Relaxed structures from a DFT study of an O vacancy in a stack of monoclinic HfO2(010) between Mo(110) electrodes with 5.6 more O per nm²

They can include metastable forms and reference structures, such as a clean host or a free molecule. Learned potentials proposed many of the starting structures, and made any amorphous part.

A periodic cell (Hf56Mo75O123), relaxed in HSE06:
254
Lattice="10.59 0 0 -1.6816 10.0883 0 -0.1836 -0.7258 30.254" pbc="T T T"
Mo 7.858 5.65 0.032
Mo 7.587 0.496 0.116
Mo 4.97 2.491 0.078
Mo 7.635 3.084 0.107
Mo -0.182 3.832 0.149
Mo -0.063 6.475 0.099
Mo 8.104 8.326 0.082
Mo 0.179 9.126 0.143
Mo 3.753 3.438 2.141
Mo 4 6.118 2.131
Mo 4.219 8.79 2.12
Mo 0.775 0.045 2.165
Mo 3.48 0.719 2.178
Mo 6.175 1.386 2.152
Mo 8.96 2.089 2.248
Mo 1.017 2.713 2.192
Mo 9.137 4.774 2.244
Mo 1.298 5.452 2.233
Mo 6.659 6.781 2.23
Mo -1.175 7.413 2.228
Mo 1.525 8.097 2.218
Mo 6.991 9.494 2.15
Mo 6.457 4.1 2.253
Mo 7.412 0.41 4.389
Mo 10.104 1.073 4.396
Mo 2.252 1.754 4.387
Mo 4.95 2.421 4.369
Mo 7.665 3.107 4.38
Mo -0.198 3.764 4.43
Mo 2.515 4.466 4.384
Mo 5.192 5.103 4.402
Mo 7.932 5.779 4.429
Mo 0.048 6.445 4.432
Mo 2.78 7.149 4.402
Mo 5.482 7.796 4.384
Mo 8.2 8.478 4.43
Mo 0.303 9.133 4.418
Mo 3.028 9.811 4.358
Mo 6.21 1.389 6.5
Mo 1.07 2.766 6.533
Mo 3.51 0.752 6.582
Mo 8.92 2.071 6.603
Mo 3.738 3.441 6.638
Mo 6.412 4.095 6.556
Mo 9.178 4.781 6.62
Mo 1.286 5.459 6.644
Mo 6.677 6.782 6.603
Mo 1.529 8.142 6.614
Mo 4.247 8.826 6.61
Mo 6.961 9.449 6.617
Mo 0.776 0.041 6.651
Mo 3.978 6.131 6.652
Mo -1.192 7.431 6.669
Mo 3.072 9.848 8.614
Mo 10.183 1.31 8.656
Mo 5.041 2.376 8.701
Mo 7.581 2.947 8.681
Mo 7.867 5.634 8.713
Mo 0.267 9.203 8.699
Mo 7.422 0.411 8.812
Mo 2.253 1.746 8.763
Mo -0.204 3.911 8.829
Mo 2.433 4.309 8.791
Mo 5.282 5.11 8.818
Mo 5.472 7.773 8.832
Mo 0.085 6.563 8.924
Mo 2.701 7.236 8.866
Mo 7.995 8.437 8.885
O 9.313 0.086 9.945
O 3.555 5.467 10.025
O 9.425 5.433 10.164
O -0.901 8.141 10.16
O -0.258 2.535 10.512
O 2.38 2.915 10.518
O 4.067 7.919 10.493
O 2.141 0.258 10.591
O 6.532 5.271 10.57
O 1.374 7.109 10.622
O 6.803 7.864 10.558
O 4.991 2.786 10.669
O 7.745 2.949 10.672
O 7.023 0.368 10.904
Hf 8.789 1.42 11.507
Hf 3.631 1.488 11.481
Hf 8.04 6.421 11.507
Hf 2.924 6.449 11.715
Hf 0.956 3.44 11.94
Hf 0.298 8.685 11.867
Hf 6.322 3.633 11.965
Hf 5.471 8.751 11.954
O 2.054 9.723 12.475
O 2.602 4.692 12.61
O 8.866 -0.297 12.673
O 7.953 4.806 12.725
O -1.184 7.373 12.843
O 2.241 2.208 13.029
O -0.418 2.255 13.032
O 4.88 2.302 13.102
O 7.539 2.304 13.138
O 6.755 7.314 13.1
O 4.116 7.394 13.068
O 1.485 7.364 13.152
O 0.054 4.755 13.296
O 5.284 4.829 13.327
O -0.659 9.762 13.375
O 6.277 -0.3 13.539
Hf 3.668 3.7 14.106
Hf 8.969 3.696 14.105
Hf 8.168 8.711 14.056
Hf 2.86 8.779 14.15
Hf 0.153 6.438 14.521
Hf 0.97 1.363 14.562
Hf 6.261 1.436 14.586
Hf 5.461 6.474 14.562
O 9.858 0.333 15.225
O 4.499 0.399 15.236
O 3.711 5.423 15.222
O 9.033 5.408 15.229
O 2.395 2.788 15.563
O 7.708 2.816 15.621
O -1.046 7.83 15.624
O 1.584 7.864 15.641
O 6.891 7.862 15.603
O -0.237 2.796 15.657
O 5.037 2.841 15.703
O 4.232 7.85 15.693
O 1.08 5.399 15.993
O 6.379 5.404 16.022
O 1.88 0.366 16.079
O 7.187 0.388 16.092
Hf 3.614 1.442 16.742
Hf 8.932 1.418 16.707
Hf 2.798 6.471 16.715
Hf 8.098 6.475 16.705
Hf 1.045 3.679 17.134
Hf 0.213 8.709 17.15
Hf 6.347 3.686 17.155
Hf 5.517 8.728 17.159
O 3.609 -0.304 17.844
O 2.779 4.729 17.811
O 8.079 4.743 17.822
O 8.924 -0.296 17.855
O -0.377 2.305 18.178
O 4.917 2.294 18.214
O 4.072 7.345 18.209
O -1.217 7.363 18.179
O 2.263 2.31 18.258
O 7.564 2.307 18.268
O 1.429 7.335 18.282
O 6.721 7.338 18.266
O 0.139 4.733 18.632
O 5.427 4.74 18.644
O 0.969 -0.321 18.687
O 6.27 -0.32 18.657
Hf 3.701 3.698 19.316
Hf 8.996 3.681 19.294
Hf 2.858 8.729 19.318
Hf 8.163 8.749 19.328
Hf 0.994 1.4 19.748
Hf 6.304 1.416 19.745
Hf 5.444 6.473 19.745
Hf 0.154 6.452 19.756
O 4.578 0.361 20.448
O 3.711 5.425 20.421
O 9.016 5.41 20.413
O 2.439 2.81 20.806
O 7.738 2.8 20.782
O 1.582 7.852 20.801
O 6.884 7.87 20.79
O -0.22 2.742 20.869
O 5.086 2.802 20.867
O -1.064 7.843 20.872
O 4.233 7.846 20.899
O 7.274 0.353 21.21
O 1.073 5.401 21.24
O 6.37 5.425 21.231
O 1.9 0.378 21.259
Hf 3.648 1.419 21.913
Hf 8.979 1.404 21.871
Hf 2.794 6.471 21.93
Hf 8.093 6.475 21.901
Hf 1.073 3.653 22.346
Hf 6.368 3.684 22.328
Hf 0.219 8.724 22.35
Hf 5.517 8.725 22.351
O 8.966 -0.308 23.002
O 2.79 4.73 23.019
O 8.091 4.743 22.99
O 3.629 -0.303 23.053
O -0.35 2.277 23.389
O 4.925 2.291 23.382
O 7.576 2.299 23.43
O 1.428 7.34 23.445
O 6.72 7.346 23.447
O -1.214 7.356 23.4
O 4.066 7.353 23.444
O 2.287 2.288 23.493
O 6.264 -0.299 23.82
O 0.156 4.726 23.817
O 5.436 4.73 23.825
O 1.035 -0.317 23.886
Hf 3.705 3.678 24.494
Hf 9.006 3.687 24.466
Hf 2.87 8.768 24.544
Hf 8.19 8.756 24.491
Hf 6.279 1.446 24.923
Hf 0.167 6.43 24.928
Hf 5.455 6.447 24.946
Hf 1.037 1.392 25.015
O 9.021 5.418 25.597
O 9.958 0.318 25.707
O 3.744 5.357 25.652
O 4.62 0.36 25.751
O 7.688 2.861 25.908
O 1.608 7.792 25.942
O 6.935 7.866 25.931
O -0.262 2.803 26.022
O 5.082 2.817 26.031
O 2.391 2.858 26.011
O -1.013 7.841 26.123
O 4.262 7.764 26.203
O 7.301 0.336 26.285
O 6.411 5.471 26.424
O 2.1 0.351 26.506
O 1.04 5.403 26.461
Hf 8.879 1.511 27.067
Hf 2.793 6.354 27.145
Hf 8.151 6.498 27.142
Hf 3.682 1.669 27.177
Hf 5.682 8.757 27.401
Hf 6.416 3.741 27.54
Hf 0.315 8.64 27.468
Hf 0.866 3.618 27.625
O 7.409 2.207 28.349
O 8.058 4.844 28.264
O 8.689 -0.094 28.418
O -0.451 2.195 28.539
O 2.167 2.349 28.542
O 4.73 3.049 28.533
O 6.801 7.387 28.509
O 2.005 7.787 28.473
O 2.162 4.933 28.562
O -0.88 7.215 28.703
O 3.917 0.487 28.896
O 4.221 6.052 28.881
O 1.121 -0.276 28.961
O 4.51 8.786 29.077
Mo 9.926 0.397 30.079
Mo 2.146 1.01 30.214
Mo 2.164 3.66 30.247
Mo 5.017 4.477 30.196
Mo 2.476 6.351 30.175
Mo 5.404 7.069 30.198
Mo 2.664 8.993 30.212

A periodic cell (Hf56Mo75O123, net moment 1 μB), relaxed in HSE06:
254
Lattice="10.59 0 0 -1.6816 10.0883 0 -0.1836 -0.7258 30.254" pbc="T T T"
Mo 2.348 4.386 0.004
Mo 7.847 5.655 0.034
Mo 7.574 0.496 0.122
Mo 4.954 2.491 0.077
Mo 7.623 3.09 0.107
Mo -0.203 3.839 0.15
Mo -0.072 6.479 0.096
Mo 8.084 8.347 0.11
Mo 0.151 9.134 0.144
Mo 6.162 1.387 2.147
Mo 3.742 3.44 2.143
Mo 3.987 6.121 2.132
Mo 4.209 8.792 2.119
Mo 0.763 0.054 2.178
Mo 3.462 0.719 2.173
Mo 8.945 2.094 2.248
Mo 1.003 2.714 2.19
Mo 9.123 4.779 2.245
Mo 1.285 5.454 2.23
Mo 6.647 6.778 2.233
Mo -1.19 7.416 2.23
Mo 1.511 8.101 2.215
Mo 6.976 9.495 2.157
Mo 6.443 4.102 2.251
Mo 7.399 0.411 4.388
Mo 10.093 1.072 4.392
Mo 2.242 1.757 4.386
Mo 4.936 2.42 4.368
Mo 7.652 3.105 4.379
Mo -0.21 3.764 4.43
Mo 2.503 4.466 4.382
Mo 5.181 5.103 4.402
Mo 7.919 5.778 4.428
Mo 0.038 6.447 4.432
Mo 2.768 7.148 4.398
Mo 5.469 7.796 4.387
Mo 8.188 8.475 4.433
Mo 0.293 9.133 4.418
Mo 3.016 9.812 4.357
Mo 6.2 1.386 6.5
Mo 1.06 2.762 6.53
Mo 0.764 0.037 6.649
Mo 3.5 0.748 6.582
Mo 8.908 2.066 6.603
Mo 3.728 3.438 6.633
Mo 6.399 4.092 6.552
Mo 9.171 4.777 6.618
Mo 1.276 5.457 6.645
Mo 6.667 6.781 6.607
Mo 1.516 8.139 6.613
Mo 4.236 8.822 6.605
Mo 6.952 9.45 6.613
Mo 3.967 6.128 6.652
Mo -1.204 7.426 6.671
Mo 3.056 9.849 8.61
Mo 10.173 1.3 8.651
Mo 5.032 2.377 8.698
Mo 7.579 2.945 8.671
Mo 7.858 5.624 8.708
Mo 0.253 9.197 8.7
Mo 7.397 0.396 8.811
Mo 2.241 1.746 8.757
Mo -0.206 3.9 8.828
Mo 2.427 4.298 8.791
Mo 5.276 5.095 8.81
Mo 5.465 7.786 8.82
Mo 0.078 6.555 8.918
Mo 2.691 7.24 8.864
Mo 7.987 8.433 8.884
O 9.307 0.079 9.947
O 3.554 5.456 10.022
O 9.424 5.419 10.163
O -0.921 8.129 10.181
O -0.257 2.526 10.52
O 2.385 2.899 10.527
O 4.07 7.899 10.514
O 2.134 0.246 10.604
O 6.532 5.269 10.579
O 1.367 7.107 10.634
O 6.806 7.86 10.565
O 4.993 2.785 10.674
O 7.749 2.941 10.672
O 7.018 0.364 10.919
Hf 8.789 1.408 11.495
Hf 3.641 1.47 11.46
Hf 8.053 6.419 11.483
Hf 2.929 6.442 11.7
Hf 0.964 3.427 11.931
Hf 6.331 3.631 11.95
Hf 0.301 8.672 11.856
Hf 5.473 8.737 11.942
O 2.057 9.713 12.482
O 2.61 4.684 12.611
O 8.871 -0.302 12.68
O 7.965 4.801 12.723
O -1.178 7.358 12.858
O -0.411 2.241 13.042
O 2.247 2.2 13.04
O 4.886 2.286 13.107
O 7.544 2.298 13.141
O 6.76 7.306 13.107
O 4.117 7.379 13.079
O 1.491 7.353 13.161
O 0.062 4.741 13.301
O 5.291 4.815 13.335
O -0.657 9.75 13.385
O 6.281 -0.314 13.546
Hf 8.169 8.704 14.046
Hf 3.67 3.691 14.089
Hf 8.97 3.683 14.085
Hf 2.863 8.769 14.137
Hf 0.155 6.432 14.5
Hf 5.46 6.466 14.55
Hf 0.973 1.354 14.552
Hf 6.267 1.427 14.571
O 9.866 0.317 15.244
O 4.512 0.381 15.248
O 3.711 5.411 15.225
O 9.04 5.389 15.221
O 2.404 2.782 15.574
O 7.717 2.802 15.627
O -1.041 7.814 15.628
O 6.895 7.853 15.611
O -0.233 2.784 15.672
O 5.047 2.826 15.706
O 4.237 7.839 15.701
O 1.589 7.865 15.652
O 1.078 5.399 15.999
O 6.385 5.388 16.017
O 1.889 0.361 16.082
O 7.201 0.376 16.093
Hf 3.629 1.432 16.725
Hf 8.94 1.405 16.704
Hf 8.104 6.445 16.666
Hf 2.807 6.465 16.706
Hf 1.051 3.682 17.114
Hf 6.355 3.67 17.145
Hf 0.224 8.703 17.136
Hf 5.516 8.724 17.151
O 2.784 4.723 17.809
O 8.09 4.729 17.818
O 3.593 -0.3 17.865
O 8.914 -0.295 17.904
O -0.368 2.274 18.202
O 4.921 2.291 18.213
O -1.213 7.329 18.166
O 4.08 7.339 18.212
O 2.275 2.306 18.26
O 7.571 2.297 18.279
O 1.43 7.329 18.286
O 6.74 7.32 18.259
O 6.256 -0.319 18.644
O 0.149 4.706 18.644
O 5.439 4.736 18.643
O 0.935 -0.329 18.693
Hf 3.715 3.704 19.311
Hf 8.992 3.677 19.29
Hf 8.168 8.631 19.264
Hf 2.86 8.724 19.318
Hf 1.053 1.43 19.697
Hf 6.296 1.414 19.741
Hf 5.442 6.468 19.743
Hf 0.175 6.434 19.763
O 3.719 5.423 20.421
O 9.024 5.401 20.418
O 4.582 0.355 20.458
O 2.433 2.8 20.785
O 7.719 2.822 20.787
O 1.589 7.837 20.803
O 6.899 7.863 20.77
O -0.238 2.631 20.868
O 5.077 2.803 20.865
O -1.06 7.843 20.856
O 4.244 7.847 20.894
O 7.326 0.347 21.166
O 1.874 0.371 21.24
O 1.08 5.379 21.235
O 6.367 5.435 21.236
Hf 3.643 1.417 21.923
Hf 2.805 6.47 21.941
Hf 8.103 6.473 21.913
Hf 8.901 1.485 21.992
Hf 6.346 3.705 22.327
Hf 5.529 8.726 22.344
Hf 1.075 3.647 22.362
Hf 0.228 8.724 22.354
O 3.631 -0.304 23.045
O 8.995 -0.301 22.971
O 2.791 4.718 23.01
O 8.092 4.735 22.993
O -0.356 2.309 23.413
O 4.928 2.297 23.375
O 7.584 2.287 23.406
O 1.443 7.338 23.439
O -1.2 7.361 23.386
O 4.079 7.356 23.43
O 6.733 7.357 23.436
O 2.284 2.283 23.477
O 6.275 -0.286 23.791
O 0.17 4.742 23.816
O 5.44 4.738 23.822
O 1.045 -0.307 23.878
Hf 3.71 3.679 24.508
Hf 9.021 3.727 24.508
Hf 2.885 8.762 24.549
Hf 8.209 8.759 24.502
Hf 6.269 1.44 24.942
Hf 0.189 6.45 24.945
Hf 1.051 1.394 25.04
Hf 5.47 6.454 24.959
O 3.753 5.366 25.643
O 9.039 5.441 25.605
O 9.958 0.332 25.691
O 4.628 0.362 25.737
O 7.685 2.864 25.886
O 1.619 7.8 25.934
O 6.946 7.874 25.926
O -0.259 2.814 26.035
O 5.082 2.822 26.028
O 2.402 2.859 25.987
O -1 7.867 26.099
O 4.271 7.776 26.182
O 7.305 0.332 26.272
O 6.424 5.474 26.415
O 2.103 0.358 26.502
O 1.05 5.409 26.46
Hf 8.874 1.517 27.07
Hf 3.675 1.683 27.19
Hf 2.803 6.352 27.158
Hf 8.169 6.523 27.168
Hf 5.686 8.758 27.414
Hf 0.328 8.644 27.495
Hf 6.413 3.757 27.559
Hf 0.838 3.641 27.667
O 7.398 2.208 28.332
O 8.063 4.851 28.256
O 8.69 -0.09 28.403
O -0.467 2.195 28.545
O 2.155 2.359 28.528
O 4.718 3.056 28.524
O 6.804 7.392 28.503
O 2.026 7.79 28.455
O 2.157 4.941 28.568
O -0.861 7.213 28.645
O 3.905 0.483 28.882
O 4.222 6.054 28.869
O 1.1 -0.267 28.955
O 4.503 8.792 29.071
Mo 9.915 0.4 30.08
Mo 2.126 1.018 30.217
Mo 5.013 4.472 30.192
Mo 2.47 6.357 30.181
Mo 5.392 7.071 30.203
Mo 2.649 8.992 30.208
